Relaxed structures: amorphous SiO2/HfO2 with an oxide layer of 75% Ra and 25% Ca

Each slab has the added oxide between SiO2 below and HfO2 above. Learned potentials melted, quenched and relaxed it. DFT then relaxed only its middle, for up to 12 steps.

A slab (Ca2Hf24O104Ra6Si24), relaxed in r2SCAN:
160
Lattice="10.5 0 0 0 10.5 0 0 0 30" pbc="T T F"
O 8.519 3.264 5.534
O 7.074 5.351 5.463
O 4.987 6.878 5.623
O 9.658 9.838 5.654
O 0.181 1.954 5.802
O 0.359 4.674 5.815
O 10.15 7.222 5.826
O 5.812 2.971 5.901
O 3.707 4.437 5.938
O 2.232 6.563 5.893
O 7.643 7.976 5.904
Si 7.146 3.866 6.131
Si 6.57 6.749 6.113
Si 9.993 3.36 6.225
Si 3.713 6.039 6.286
Si 9.18 8.419 6.33
Si 0.732 6.16 6.394
Si 0.029 0.477 6.454
O 3.584 1.677 6.546
Si 4.358 3.107 6.635
O 1.559 10.446 6.662
Si 2.772 0.63 7.504
O 6.54 6.491 7.702
O 9.819 3.483 7.837
O 7.267 3.893 7.756
O 9.779 0.637 7.898
O 3.912 6.239 7.89
O 9.44 8.628 7.949
O 0.684 6.24 8.024
O 3.672 9.899 8.106
O 4.418 3.445 8.205
O 2.139 1.494 8.733
Si 8.556 4.02 8.711
Si 5.299 6.483 8.713
O 8.817 5.601 9.034
Si 9.726 9.904 8.975
Si 10.387 5.944 9.383
O 5.119 7.949 9.353
Si 3.95 9.051 9.476
Si 4.871 3.799 9.707
O 5.559 5.276 9.749
O 0.632 10.137 9.785
O 2.587 8.373 10.027
Si 1.398 1.033 10.119
O 5.914 2.631 10.145
O 8.626 3.177 10.071
O 8.63 9.831 10.111
O 0.407 4.599 10.164
O 0.204 7.159 10.419
O 4.5 10.096 10.57
O 0.371 2.082 10.823
O 3.662 3.872 10.771
Si 10.029 3.447 10.881
Si 1.675 7.535 11.086
O 2.555 6.196 11.346
O 2.395 0.788 11.381
O 6.901 0.407 11.516
Si 6.221 1.84 11.515
Si 8.058 9.739 11.656
Si 3.875 0.288 11.885
Si 3.214 4.848 12.013
O 7.468 8.335 12.077
O 4.786 1.594 12.265
O 9.497 4.006 12.306
O 7.136 2.698 12.514
O 1.422 8.196 12.522
O 4.56 5.617 12.7
O 9.097 10.15 12.837
Si 8.082 3.829 13.133
O 2.315 4.132 13.079
O 7.24 5.238 13.107
O 3.778 9.905 13.199
Ra 9.33 7.24 13.446
Ca 3.517 7.717 13.517
Ra 0.92 0.29 13.782
Si 5.729 5.306 13.823
Ra 6.355 0.31 14.647
O 8.502 3.462 14.594
O 5.39 3.972 14.597
O 5.776 6.655 14.772
Ra 2.695 3.268 15.521
O 3.05 6.998 15.597
O 0.234 1.973 15.839
O 2.13 0.076 16.221
O 0.195 7.884 16.234
O 4.877 9.091 16.172
Hf 9.15 2.921 16.388
O 4.721 1.458 16.533
Hf 4.93 7.102 16.532
O 7.804 1.574 16.607
Ca 6.06 3.363 16.595
O 0.938 4.966 16.849
Hf 1.635 6.894 16.944
O 8.001 4.538 17.095
O 4.381 5.251 17.24
Hf 3.711 10.403 17.2
Ra 10.326 10.242 17.586
O 6.005 7.576 18.213
O 2.733 8.297 18.18
O 9.702 3.052 18.555
O 2.588 3.232 18.608
Hf 0.844 4.352 18.759
O 6.038 3.861 18.852
O 3.583 0.633 19.137
Hf 7.984 4.47 19.06
Hf 4.173 4.58 19.142
O 2.156 5.906 19.072
O 9.854 5.694 19.216
O 8.607 0.586 19.519
Ra 6.154 1.193 19.844
O 0.879 0.892 19.901
Hf 6.079 7.502 20.138
Hf 2.751 7.601 20.057
Hf 2.555 1.909 20.213
O 7.549 6.067 20.194
O 4.431 6.25 20.206
Hf 9.681 1.845 20.375
Hf 9.381 7.018 20.598
O 0.757 7.995 20.57
O 7.94 8.476 20.649
O 4.428 8.73 20.636
O 4.171 3.207 20.684
O 8.076 3.226 20.669
O 0.886 3.42 20.673
O 2.61 5.132 22.293
O 6.115 5.128 22.289
O 9.616 5.129 22.289
O 2.611 10.381 22.292
O 6.116 10.378 22.291
O 9.613 10.381 22.295
O 2.614 2.602 22.488
O 6.114 2.601 22.482
O 9.615 2.601 22.49
O 6.115 7.85 22.485
O 2.613 7.854 22.491
O 9.613 7.852 22.485
Hf 0.865 3.717 22.777
Hf 4.364 3.716 22.773
Hf 7.865 3.715 22.771
Hf 0.862 8.968 22.777
Hf 4.365 8.966 22.774
Hf 7.864 8.967 22.776
Hf 2.614 1.129 23.877
Hf 6.114 1.13 23.875
Hf 9.613 1.13 23.881
Hf 2.613 6.38 23.878
Hf 6.114 6.378 23.875
Hf 9.613 6.379 23.875
O 4.366 5.082 24.247
O 7.865 5.084 24.244
O 4.363 10.333 24.246
O 0.864 2.278 24.305
O 4.365 2.275 24.3
O 7.86 2.278 24.302
O 0.862 5.085 24.252
O 0.861 7.527 24.303
O 4.365 7.525 24.301
O 7.863 7.526 24.302
O 0.864 10.335 24.252
O 7.864 10.335 24.251

A slab (Ca2Hf24O104Ra6Si24), relaxed in r2SCAN:
160
Lattice="10.5 0 0 0 10.5 0 0 0 30" pbc="T T F"
O 1.726 0.815 5.394
O 8.563 4.352 5.448
O 8.873 7.211 5.527
O 9.904 9.843 5.515
O 4.494 1.259 5.593
O 7.326 1.817 5.718
O 9.898 2.016 5.752
O 2.766 3.223 5.775
O 5.592 3.574 5.999
Si 0.227 0.651 6.056
Si 2.967 1.622 6.086
Si 8.563 2.838 6.133
Si 8.208 5.837 6.104
O 6.58 5.995 6.056
Si 5.797 2.002 6.261
O 1.761 5.754 6.28
Si 9.53 8.482 6.343
Si 2.728 4.519 6.729
Si 5.654 4.928 6.865
O 0.451 7.987 6.897
O 4.114 5.325 6.99
Si 1.43 6.865 7.431
O 8.553 8.902 7.556
O 0.432 0.506 7.672
O 2.876 1.287 7.68
O 8.455 3.114 7.747
O 8.64 5.703 7.674
O 5.712 1.647 7.832
O 2.188 3.916 8.144
O 2.737 7.598 8.061
O 6.353 4.644 8.311
Si 7.969 4.474 8.521
Si 1.719 0.686 8.655
O 0.811 6.047 8.683
O 6.681 10.021 8.974
Si 8.082 9.222 9.053
Si 6.058 1.001 9.251
Si 1.582 4.803 9.34
O 2.429 9.876 9.303
Si 2.252 8.294 9.56
O 1.338 1.661 9.912
O 9.264 10.043 9.894
O 8.371 7.873 9.97
O 0.696 8.177 10.013
O 7.065 1.964 10.057
O 8.362 4.291 10.052
O 2.955 5.162 10.13
O 4.719 0.99 10.163
O 0.544 4.346 10.504
Si 9.735 8.62 10.679
O 3.164 7.618 10.802
Si 7.506 3.229 10.924
O 6.258 4.11 11.425
Si 3.15 6.1 11.418
Si 1.527 1.734 11.519
Si 4.284 0.987 11.712
O 2.692 0.693 11.902
O 2.039 3.174 12.136
Si 1.027 4.445 12.051
O 8.278 2.714 12.217
O 9.834 8.59 12.245
O 0.119 1.531 12.319
O 4.291 5.394 12.336
O 4.537 2.449 12.43
O 1.785 5.857 12.38
O 5.057 10.257 12.388
Si 5.184 4.001 12.614
Si 9.612 2.595 13.094
O 10.302 4.126 13.062
Si 4.903 9.339 13.722
O 5.972 8.141 13.909
O 5.707 3.951 14.118
O 3.426 8.795 14.118
Ra 10.356 9.967 14.365
O 9.279 2.164 14.565
Ra 7.981 5.434 14.725
O 2.169 0.968 15.007
Ca 3.746 2.696 14.954
Ca 2.521 6.777 14.986
O 5.18 10.32 15.015
O 2.852 4.671 15.532
Hf 6.209 8.337 15.946
O 7.979 9.101 15.963
Hf 3.131 10.061 15.957
O 1.639 8.728 16.067
Ra 7.171 1.338 16.289
O 6.276 6.465 16.283
Ra 0.819 3.022 16.508
O 9.54 4.947 16.908
O 4.046 1.401 16.955
O 4.593 8.856 17.119
O 9.61 1.148 17.323
Ra 4.492 5.056 17.866
Ra 9.791 8.786 17.979
O 7.629 0.073 18.738
O 2.567 3.192 18.7
O 2.564 10.223 18.712
O 7.867 3.37 18.78
Hf 9.305 4.923 18.837
O 3.061 7.055 18.838
Hf 3.788 1.551 18.931
O 8.338 6.675 18.871
Hf 9.066 1.576 19.146
Hf 4.087 8.763 19.097
O 5.277 2.738 19.402
O 10.369 3.121 19.472
O 0.618 5.455 19.656
O 5.89 8.216 19.73
O 4.918 0.07 19.862
O 10.338 0.416 20.057
O 5.833 5.311 20.178
O 0.622 8.362 20.214
Hf 1.614 3.521 20.389
Hf 1.857 6.819 20.424
Hf 6.803 10.133 20.444
Hf 6.723 3.538 20.473
Hf 7.164 6.796 20.451
Hf 1.523 10.137 20.52
O 2.577 1.606 20.822
O 7.755 1.567 20.915
O 2.82 5.033 20.997
O 8.276 4.997 20.952
O 3.064 8.611 20.971
O 8.064 8.618 21.013
O 1.653 3.317 22.599
O 6.903 3.317 22.605
O 1.651 6.818 22.601
O 6.9 6.819 22.606
O 1.65 10.316 22.6
O 6.899 10.318 22.606
O 4.182 3.318 22.799
O 9.43 3.318 22.803
O 4.179 6.817 22.799
O 9.428 6.821 22.803
O 4.178 10.318 22.8
O 9.428 10.319 22.803
Hf 3.067 1.568 23.083
Hf 8.317 1.569 23.091
Hf 3.069 5.066 23.084
Hf 8.318 5.068 23.089
Hf 3.066 8.567 23.084
Hf 8.315 8.569 23.093
Hf 0.405 3.317 24.187
Hf 5.653 3.316 24.189
Hf 0.404 6.818 24.187
Hf 5.651 6.816 24.19
Hf 0.404 10.317 24.187
Hf 5.65 10.317 24.19
O 1.699 1.568 24.555
O 4.506 1.568 24.613
O 6.948 1.567 24.562
O 9.758 1.569 24.616
O 1.699 5.065 24.555
O 4.507 5.067 24.614
O 6.948 5.067 24.56
O 9.76 5.07 24.615
O 1.699 8.568 24.558
O 4.506 8.567 24.612
O 6.947 8.567 24.565
O 9.759 8.57 24.616

A slab (Ca2Hf24O104Ra6Si24), relaxed in r2SCAN:
160
Lattice="10.5 0 0 0 10.5 0 0 0 30" pbc="T T F"
O 9.453 1.031 5.472
O 2.692 1.472 5.485
O 0.976 9.902 5.464
O 3.265 4.152 5.707
O 4.354 6.725 5.73
O 9.105 8.671 5.671
O 3.424 9.337 5.657
O 8.498 3.562 5.854
Si 9.963 10.041 5.984
O 0.69 3.065 6.103
O 5.934 4.643 6.142
Si 2.359 10.477 6.079
Si 2.338 2.895 6.235
O 8.193 6.123 6.198
Si 9.647 2.476 6.267
Si 4.397 5.188 6.345
Si 4.208 8.184 6.477
Si 7.524 4.675 6.582
Si 8.807 7.499 6.804
O 5.645 8.907 6.756
O 9.979 10.101 7.606
O 2.252 0.192 7.711
O 10.143 7.243 7.667
O 9.347 2.107 7.83
O 2.799 2.696 7.791
O 3.351 7.867 7.83
O 3.961 5.355 7.913
O 7.769 8.031 7.911
Si 6.704 9.219 7.941
O 7.481 0.161 7.958
O 7.533 4.379 8.168
Si 9.003 0.622 8.387
Si 2.952 1.328 8.656
Si 3.072 6.487 8.666
O 1.5 6.109 8.799
O 4.458 0.77 8.92
Si 0.027 6.656 9.125
O 9.669 5.319 9.435
O 6.012 9.319 9.422
Si 8.256 4.594 9.567
Si 5.562 0.287 9.967
O 9.077 0.72 10.002
O 2.209 1.45 10.088
O 6.623 1.487 10.111
O 3.607 6.634 10.191
O 7.192 5.518 10.322
O 10.338 7.684 10.341
O 8.507 3.258 10.463
Si 8.054 1.708 10.821
O 0.862 9.93 11.049
Si 1.609 0.778 11.438
O 5.074 0.119 11.49
O 5.263 4.233 11.73
Si 6.424 5.376 11.718
Si 4.06 6.923 11.701
Si 0.122 8.602 11.695
O 5.685 6.843 11.838
O 3.709 8.435 12.1
O 0.756 1.883 12.307
O 7.992 1.652 12.414
O 2.737 0.355 12.542
O 2.958 3.275 12.509
O 9.36 9.093 12.535
Si 4.04 9.932 12.516
O 1.125 7.775 12.664
Ca 9.031 3.736 12.821
O 3.541 5.844 12.815
O 7.439 5.206 12.916
Si 4.144 4.286 12.962
O 0.592 4.401 13.117
Si 1.513 3.093 13.216
Ca 6.043 1.794 13.779
Ra 7.588 7.673 13.771
O 4.863 10.107 13.904
O 4.835 3.745 14.291
Hf 1.551 7.325 14.563
Ra 9.774 0.514 14.677
O 1.519 2.744 14.802
O 10.071 6.367 14.91
O 9.234 3.304 14.983
O 3.165 8.511 15.027
O 2.051 5.589 15.338
Hf 0.315 4.488 15.388
Si 4.507 9.308 15.352
O 7.128 1.045 15.491
O 5.874 8.459 15.662
O 0.584 8.54 15.827
O 7.723 6.423 16.452
O 8.419 9.146 16.493
O 4.57 10.384 16.542
Hf 9.489 7.461 16.59
Hf 6.723 10.247 16.917
Ra 3.627 4.064 16.994
O 4.226 6.646 16.96
Ra 7.901 3.565 17.203
O 10.437 4.63 17.355
Hf 5.998 7.025 17.39
Ra 2.468 8.516 18.136
O 7.542 0.753 18.344
O 10.321 7.354 18.366
O 6.055 8.738 18.497
O 6.164 5.38 18.567
O 2.214 5.479 18.71
O 2.112 1.971 19.105
O 5.352 2.018 19.169
Hf 0.272 5.537 19.285
O 9.111 2.222 19.633
O 8.81 5.361 19.63
Hf 7.134 1.721 20.081
O 4.038 7.315 20.126
Hf 0.439 2.028 20.245
Ra 9.162 9.004 20.243
O 3.877 10.299 20.176
Hf 3.72 1.88 20.253
Hf 7.055 5.416 20.337
Hf 5.221 8.906 20.374
O 3.848 3.875 20.513
Hf 3.026 5.655 20.499
O 1.148 6.758 20.75
O 0.899 3.905 20.792
O 0.684 0.195 20.878
O 6.675 3.563 20.89
O 6.614 7.294 20.893
O 6.599 10.481 20.886
O 2.56 1.9 22.496
O 7.811 1.9 22.497
O 2.56 5.394 22.494
O 7.809 5.396 22.498
O 2.559 8.899 22.491
O 7.808 8.898 22.496
O 0.032 1.903 22.692
O 5.282 1.895 22.685
O 0.03 5.398 22.689
O 5.282 5.392 22.69
O 0.031 8.899 22.692
O 5.281 8.894 22.688
Hf 6.397 0.145 22.978
Hf 1.147 0.15 22.978
Hf 6.4 3.644 22.978
Hf 1.15 3.651 22.98
Hf 1.145 7.148 22.975
Hf 6.396 7.144 22.979
Hf 3.814 1.894 24.079
Hf 9.063 1.899 24.083
Hf 3.811 5.392 24.079
Hf 9.062 5.396 24.082
Hf 3.809 8.893 24.076
Hf 9.059 8.897 24.081
O 2.515 7.149 24.447
O 2.516 0.145 24.451
O 4.958 0.144 24.5
O 7.766 0.148 24.453
O 10.208 0.149 24.503
O 2.519 3.648 24.455
O 4.961 3.641 24.504
O 7.768 3.648 24.455
O 10.211 3.65 24.508
O 4.956 7.142 24.503
O 10.207 7.146 24.504
O 7.764 7.151 24.454

A slab (Ca2Hf24O104Ra6Si24), relaxed in r2SCAN:
160
Lattice="10.5 0 0 0 10.5 0 0 0 30" pbc="T T F"
O 9.097 1.572 5.301
O 8.231 4.339 5.389
O 7.171 6.848 5.391
O 8.261 9.441 5.446
O 0.413 10.182 5.69
Si 9.341 0.075 5.952
O 3.192 10.084 6.042
Si 8.939 3.014 6.093
O 5.529 4.785 6.061
Si 7.1 5.345 6.071
Si 7.196 8.347 6.079
O 5.653 8.899 6.096
O 5.599 0.946 6.275
O 2.897 3.779 6.514
O 10.487 3.394 6.604
Si 4.717 10.113 6.662
Si 1.708 10.411 6.674
O 1.726 1.472 7.112
O 7.702 2.66 7.116
Si 4.393 4.19 7.12
Si 1.526 3.075 7.178
Si 6.295 1.896 7.413
O 9.164 0.213 7.569
O 7.541 5.536 7.631
O 7.702 8.119 7.608
O 5.116 2.912 7.815
O 1.435 9.415 7.93
O 4.487 10.1 8.271
O 4.138 5.215 8.352
O 6.744 0.899 8.605
Si 7.386 6.855 8.575
O 1.603 3.578 8.711
Si 8.28 0.438 8.89
O 5.848 6.997 9.073
Si 1.539 8.961 9.516
Si 4.953 5.779 9.627
O 8.965 1.55 9.849
O 8.086 9.601 9.776
Si 4.18 9.996 9.83
O 8.291 6.737 9.876
O 0.85 7.564 9.92
O 3.112 8.769 9.986
Si 1.613 3.742 10.319
O 3.402 0.801 10.41
O 5.529 4.468 10.448
O 1.02 10.193 10.456
O 5.496 9.521 10.632
O 0.702 5.023 10.723
O 1.167 2.285 10.88
O 3.055 3.893 11.009
O 4.111 6.276 10.967
Si 7.054 9.579 11.038
Si 1.918 0.88 11.17
Si 0.698 6.582 11.265
Si 8.632 1.485 11.415
Si 8.189 6.838 11.52
Si 4.333 4.694 11.594
O 7.34 0.525 11.753
O 9.762 6.972 11.943
O 7.499 8.328 11.923
O 8.354 2.89 12.184
O 7.353 5.777 12.283
O 9.874 1.075 12.412
O 1.768 6.83 12.425
Ca 3.666 8.109 12.589
O 2.127 0.599 12.741
O 4.506 4.496 13.143
O 4.571 10.184 13.202
Si 9.497 2.445 13.341
O 10.468 3.606 13.82
Si 3.27 0.263 13.953
Ra 6.047 2.107 13.955
Ca 2.294 5.447 14.301
Ra 10.232 9.272 14.395
Ra 6.433 6.245 14.594
O 3.834 7.15 14.591
O 8.823 1.868 14.666
O 2.531 9.537 14.748
O 3.616 1.537 14.861
O 8.071 8.123 15.437
O 7.816 4.113 15.759
Hf 9.895 3.422 15.861
O 1.245 4.307 15.994
O 1.243 7.143 15.951
Hf 3.013 8.09 16.19
O 0.394 1.699 16.414
O 9.436 10.015 17.017
O 3.292 5.886 17.108
Hf 8.017 8.287 17.346
Ra 2.829 1.938 17.397
O 9.676 5.002 17.427
O 4.736 8.117 17.407
Si 9.834 1.044 17.458
O 8.73 2.256 17.537
Hf 1.124 5.697 17.457
O 2.081 9.546 17.485
Hf 7.728 4.409 17.719
O 7.02 6.434 17.788
O 5.729 4.25 18.253
Hf 4.813 6.184 18.276
O 9.583 7.811 18.471
O 6.941 9.504 18.461
Hf 0.58 9.168 18.688
O 1.486 4.21 18.831
O 0.02 0.692 18.913
O 1.656 7.261 18.864
O 4.593 0.68 19.152
Hf 5.141 9.234 19.325
O 7.867 3.882 19.706
O 4.34 7.369 19.832
O 4.061 4.849 19.973
Ra 7.981 0.905 20.163
Hf 5.991 4.094 20.376
Hf 2.352 4.204 20.539
Ra 8.978 6.363 20.652
Hf 2.458 7.694 20.662
O 3.382 9.528 20.691
O 2.612 2.243 20.754
O 0.839 8.958 20.755
Hf 4.025 0.871 21.057
O 6.035 9.614 21.092
O 5.743 2.255 21.194
O 6.392 5.785 21.187
O 1.346 5.885 21.21
O 2.412 0.594 22.797
O 7.664 0.601 22.804
O 2.414 4.098 22.799
O 7.664 4.091 22.804
O 2.413 7.595 22.802
O 7.663 7.596 22.803
O 5.136 0.597 22.993
O 10.385 0.595 22.993
O 5.136 4.095 22.997
O 10.386 4.097 22.995
O 5.137 7.595 22.998
O 10.385 7.596 22.997
Hf 1 2.346 23.279
Hf 6.253 2.346 23.289
Hf 1.001 5.847 23.285
Hf 6.25 5.845 23.287
Hf 1.001 9.346 23.283
Hf 6.251 9.347 23.285
Hf 3.664 0.594 24.383
Hf 8.916 0.595 24.387
Hf 3.664 4.094 24.385
Hf 8.916 4.095 24.388
Hf 3.665 7.594 24.386
Hf 8.915 7.595 24.387
O 2.37 2.346 24.753
O 4.811 2.343 24.811
O 7.621 2.349 24.767
O 10.064 2.345 24.808
O 2.37 5.846 24.76
O 4.812 5.844 24.811
O 7.621 5.847 24.76
O 10.062 5.846 24.811
O 2.37 9.35 24.758
O 4.811 9.345 24.808
O 7.621 9.349 24.758
O 10.062 9.346 24.811

A slab (Ca2Hf24O104Ra6Si24), relaxed in r2SCAN:
160
Lattice="10.5 0 0 0 10.5 0 0 0 30" pbc="T T F"
O 8.393 4.509 5.301
O 8.244 7.063 5.291
O 7.973 9.884 5.376
O 0.347 5.81 5.513
O 7.394 2.097 5.644
O 5.726 4.216 5.776
O 3.001 4.612 5.805
Si 9.213 5.822 5.828
O 9.852 1.128 5.979
Si 7.237 3.66 6.08
Si 8.273 8.459 6.133
Si 8.248 0.815 6.152
O 0.649 3.451 6.223
Si 1.443 4.853 6.316
O 4.195 2.248 6.412
Si 4.308 3.884 6.5
O 9.821 8.393 6.569
Si 0.405 1.994 6.86
O 1.873 1.411 7.11
O 1.326 9.439 7.38
Si 3.43 1.327 7.5
O 9.158 5.789 7.455
O 7.431 8.527 7.548
O 3.8 10.243 7.605
O 7.784 0.582 7.706
O 7.485 3.846 7.693
O 1.698 5.361 7.846
Si 0.031 8.687 7.972
O 4.382 4.26 8.104
O 3.086 7.684 8.167
Si 2.68 9.255 8.227
O 10.147 2.132 8.255
Si 8.338 4.94 8.551
Si 7.905 9.722 8.587
Si 1.965 6.646 8.786
O 0.535 7.417 8.842
O 9.495 9.501 8.916
O 3.798 1.893 8.972
Si 4.521 3.273 9.385
O 9.432 4.212 9.504
O 7.489 5.86 9.557
Si 9.861 2.659 9.759
O 6.048 2.945 9.75
O 2.445 9.661 9.758
O 6.893 9.902 9.813
O 8.476 1.898 10.29
O 2.236 6.215 10.325
O 3.806 3.784 10.762
O 0.432 2.348 10.865
Si 7.146 2.59 10.874
Si 7.168 5.581 11.129
O 5.552 5.702 11.196
Si 3.066 9.646 11.245
O 4.651 10.1 11.23
Si 6.256 10.206 11.272
O 7.552 4.022 11.543
O 6.492 1.313 11.74
O 3.207 8.118 11.809
Si 2.417 6.702 11.875
Si 4.566 4.686 11.963
Ca 2.242 2.378 12.073
O 7.848 6.67 12.088
O 7.154 9.28 12.231
O 2.089 10.473 12.175
O 3.388 5.588 12.614
Ra 9.744 0.346 12.944
O 5.262 3.729 12.992
O 1.266 6.759 12.973
Si 7.467 7.916 13.149
O 3.552 1.607 13.71
Hf 5.549 1.796 13.944
O 1.722 3.616 13.919
O 6.225 7.472 14.023
O 8.829 8.283 13.956
O 7.637 2.125 14.088
O 5.571 10.429 14.363
Ra 3.23 9.315 14.514
Hf 1.749 5.493 14.636
O 1.347 0.788 15.204
Ca 6.837 5.633 15.172
Hf 2.783 2.453 15.389
O 9.757 2.016 15.538
O 0.094 6.031 15.539
Si 8.176 2.382 15.591
O 4.909 2.644 15.636
O 3.075 6.703 15.645
Hf 9.608 7.738 15.943
O 9.846 9.812 15.958
Si 0.068 0.739 16.208
O 7.845 3.857 16.165
O 2.41 4.305 16.287
O 7.901 7.167 16.395
Ra 6.43 9.419 16.571
O 7.4 1.485 16.689
O 5.541 5.054 16.802
O 2.873 1.422 17.075
Hf 3.748 5.67 17.283
Hf 6.031 3.085 17.352
O 0.046 1.102 17.797
Ra 10.432 4.558 18.046
O 10.161 7.605 17.966
O 5.42 1.149 18.191
O 4.196 3.612 18.345
O 4.582 7.415 18.286
Hf 3.627 1.503 18.86
O 2.419 5.536 18.884
O 7.059 3.425 19.099
O 7.378 8.721 19.231
O 2.391 0.087 19.594
O 1.875 2.719 19.56
O 7.747 6.135 19.578
Hf 9.11 7.679 19.633
Hf 0.649 1.042 19.663
Hf 5.833 7.58 19.86
Ra 2.26 8.035 19.889
Ra 7.286 0.862 19.955
Hf 3.259 4.149 20.109
O 10.021 9.648 20.328
O 4.837 5.573 20.399
O 4.483 2.509 20.618
Hf 6.828 4.673 20.563
O 10.483 6.396 20.574
O 9.98 2.109 20.785
O 5.017 8.931 20.959
O 6.503 6.615 21.749
O 8.723 7.785 21.864
O 8.123 3.828 21.964
O 3.116 4.104 22.231
O 5.747 0.723 22.34
O 5.644 4.17 22.349
Hf 9.541 9.635 22.305
O 3.134 0.725 22.39
O 8.454 0.827 22.368
O 3.184 7.574 22.355
O 0.362 4.197 22.573
Hf 10.193 6.194 22.556
Hf 4.624 2.451 22.726
Hf 9.792 2.396 22.833
Hf 4.73 5.985 22.756
O 0.434 0.538 22.898
O 0.456 8.142 23.104
Hf 4.531 9.664 23.069
Hf 7.305 7.406 23.428
O 5.329 7.933 23.558
Hf 7.216 4.098 23.752
O 8.609 5.83 23.764
Hf 7.084 0.785 23.904
Hf 1.91 4.2 23.876
O 8.044 9.306 23.867
Hf 2.009 0.921 24.037
Hf 2.15 7.547 24.013
O 5.978 2.537 24.234
O 3.257 2.521 24.267
O 3.335 5.813 24.275
O 6.179 5.772 24.254
O 0.88 5.956 24.317
O 0.779 2.53 24.439
O 8.453 2.454 24.386
O 2.711 9.502 24.462
O 5.468 10.341 24.644

A slab (Ca2Hf24O104Ra6Si24), relaxed in r2SCAN:
160
Lattice="10.5 0 0 0 10.5 0 0 0 30" pbc="T T F"
O 4.413 2.258 5.353
O 3.94 5.146 5.404
O 2.058 3.404 5.542
O 4.41 7.723 5.658
O 5.436 10.142 5.745
O 2.868 0.084 5.814
O 1.858 6.798 5.813
Si 3.628 3.621 5.887
O 9.622 7.086 5.862
O 7.02 7.79 6.019
Si 4.308 0.776 6.102
O 0.536 1.276 6.051
Si 3.434 6.524 6.139
O 0.703 9.109 6.232
Si 5.616 8.594 6.309
O 10.113 3.799 6.383
Si 0.883 2.815 6.471
O 7.891 5.193 6.492
Si 0.564 7.515 6.489
Si 8.194 6.815 6.613
Si 1.424 10.497 6.551
O 8.135 2.381 7.204
Si 8.693 3.921 7.156
O 3.928 3.719 7.476
O 4.317 1.161 7.694
O 3.536 6.479 7.749
O 5.439 8.671 7.925
O 1.507 2.741 7.988
O 0.491 7.145 8.086
O 1.609 0.13 8.172
O 6.822 0.281 8.222
O 8.406 7.182 8.193
Si 4.563 2.6 8.431
Si 7.302 1.797 8.488
O 6.127 2.892 8.528
O 8.848 4.271 8.717
Si 1.221 1.483 8.975
Si 9.74 7.282 9.132
Si 6.03 9.64 9.076
Si 3.395 6.075 9.305
O 10.244 0.988 9.546
O 2.021 4.999 9.546
O 4.94 5.52 9.641
O 9.774 8.835 9.655
O 8.036 2.222 9.905
O 4.034 2.743 9.927
O 6.919 8.714 10.086
O 4.875 10.227 10.06
Si 8.516 3.755 10.197
O 3.088 7.274 10.264
O 1.972 1.503 10.411
O 10.253 6.394 10.381
Si 9.765 10.245 10.474
Si 0.763 5.096 10.607
O 10.066 3.939 10.852
O 7.252 4.545 10.886
Si 5.78 5.389 11.043
O 8.29 0.052 11.077
Si 3.222 2.17 11.192
Si 7.389 9.271 11.542
Ca 1.737 8.101 11.653
Si 4.605 10.152 11.679
O 0.099 9.85 11.848
O 4.653 4.475 11.875
O 4.165 1.171 12.044
O 1.625 5.435 11.982
O 6.057 6.614 12.014
O 2.631 3.197 12.306
O 3.578 9.144 12.339
O 6.067 9.756 12.372
Si 3.124 4.756 12.459
O 8.39 8.42 12.479
Si 9.817 8.994 13.103
O 0.306 7.807 13.448
Ca 4.819 7.668 13.523
O 3.412 5.648 13.752
O 9.473 9.997 14.302
Ra 6.114 4.268 14.521
Ra 1.099 5.855 15.088
O 5.386 8.119 15.656
O 9.865 2.167 16.116
O 4.926 2.63 16.095
O 2.586 8.007 16.092
Hf 9.566 0.094 16.163
O 2.034 3.524 16.218
O 4.481 5.365 16.421
O 7.843 4.226 16.465
O 7.772 0.726 16.713
O 1.141 0.218 16.804
Ra 5.27 0.188 16.783
Hf 4.405 7.207 17.025
Hf 3.702 3.655 17.203
Hf 0.926 2.236 17.345
O 9.879 8.936 17.311
Hf 1.457 8.75 17.518
Hf 8.11 2.647 17.564
O 0.798 6.724 17.85
Ra 8.584 6.394 18.087
O 2.948 1.943 18.326
O 5.904 7.405 18.478
O 9.768 1.778 18.631
O 6.307 2.183 18.637
O 0.794 3.812 18.633
O 3.132 7.914 18.554
O 3.363 4.875 18.913
O 8.311 3.968 19.169
Hf 1.517 5.666 19.359
O 1.829 10.005 19.485
O 7.043 10.005 19.577
Hf 2.838 1.233 20.148
Hf 9.903 3.313 20.206
Ra 5.731 4.736 20.239
Hf 6.226 8.324 20.24
Ra 9.677 9.992 20.215
Hf 6.292 1.177 20.297
O 4.424 10.145 20.275
Hf 2.981 8.561 20.43
O 10.452 5.17 20.45
O 1.435 7.323 20.735
O 7.81 7.35 20.747
O 1.073 1.937 20.851
O 8.07 1.871 20.926
O 4.536 2.147 20.875
O 4.554 7.332 20.926
O 2.794 3.422 22.532
O 6.296 3.419 22.53
O 9.796 3.419 22.53
O 2.795 8.672 22.54
O 6.294 8.67 22.535
O 9.8 8.669 22.538
O 2.797 0.895 22.729
O 6.298 0.894 22.727
O 9.801 0.893 22.73
O 2.797 6.146 22.732
O 6.296 6.146 22.731
O 9.799 6.144 22.73
Hf 1.049 2.009 23.017
Hf 4.548 2.009 23.015
Hf 8.05 2.007 23.014
Hf 1.047 7.26 23.024
Hf 4.547 7.26 23.023
Hf 8.048 7.258 23.021
Hf 2.796 4.672 24.118
Hf 6.297 4.67 24.116
Hf 9.797 4.67 24.116
Hf 2.797 9.925 24.122
Hf 6.298 9.923 24.119
Hf 9.8 9.922 24.12
O 1.05 0.569 24.545
O 4.547 0.571 24.542
O 8.049 0.571 24.541
O 1.044 3.377 24.489
O 4.549 3.378 24.486
O 8.047 3.378 24.484
O 1.047 5.817 24.546
O 4.546 5.818 24.546
O 8.047 5.818 24.544
O 1.045 8.627 24.498
O 4.553 8.629 24.494
O 8.045 8.63 24.489
